ScZr8 (P6/mmm)

The starting structure is a guess, made by putting other elements into another crystal's structure, and relaxing or resizing it with learned potentials.

r2SCAN: meta-GGA DFT (our DFT code), gave the structure
HSE06: hybrid DFT (our DFT code), at the r2SCAN geometry
PBEsol: plane-wave DFT (our DFT code), relaxed for itself
LDA+SOC: all-electron DFT (FLEUR), at the r2SCAN geometry

Computing times, on virtual CPUs of a shared AMD EPYC server
Method | k-points | One run
r2SCAN (our DFT code) | 5×5×11 | 48 s on 1 CPU
r2SCAN (VASP) | 5×5×11 | not given
PBEsol (our DFT code) | 5×5×11 | 26 s on 1 CPU
LDA+SOC (FLEUR) | 5×5×11 | not given
v2-sregTM (VASP) | 5×5×11 | not given
r2SCAN+SOC (our DFT code) | 5×5×11 | 70 s on 2 CPUs
HSE06 (our DFT code) | 5×5×10 | 44 s on 8 CPUs
One run is the wall time to compute the 9-atom cell from scratch, at fixed geometry with those k-points, plus any analysis of its bands, orbitals and charges, which differs between methods.

HSE06 tends to make a metal's bands too wide and its moments too large, so a GGA is often nearer to measurement. The density of states is a broadened average over interpolated bands, and can be 20% or more from the value at the Fermi level itself.

The crystal is hexagonal (P6/mmm). Its primitive cell in JSON:
{"lattice_angstrom": [[8.7079, 0.0, 0.0], [-4.354, 7.5413, 0.0], [0.0, 0.0, 3.1639]], "species": ["Sc", "Zr", "Zr", "Zr", "Zr", "Zr", "Zr", "Zr", "Zr"], "fractional": [[0.0, 0.0, 0.0], [0.3333, 0.6667, 0.0], [0.6667, 0.3333, 0.0], [0.3356, 0.0, 0.5], [0.6644, 0.0, 0.5], [0.3356, 0.3356, 0.5], [0.6644, 0.6644, 0.5], [0.0, 0.3356, 0.5], [0.0, 0.6644, 0.5]]}

Property | Method and value
Formation energy (eV/atom) | r2SCAN gives −0.038, PBEsol gives −0.034
Volume per atom (Å³) | r2SCAN gives 23.09, PBEsol gives 22.18
Bulk modulus (GPa) | PBEsol gives 97
Density of states at E_F (states/eV per atom) | r2SCAN gives 0.59, HSE06 gives 0.44, PBEsol gives 0.70, LDA+SOC gives 0.77
Shear modulus (GPa) | PBEsol gives 52
Debye temperature from elasticity (K) | PBEsol gives 336

It has no band gap in r2SCAN, and the states at the Fermi level are mainly Zr d. It has none in HSE06 either.

At 0 K, PBEsol finds no imaginary vibration at the zone centre.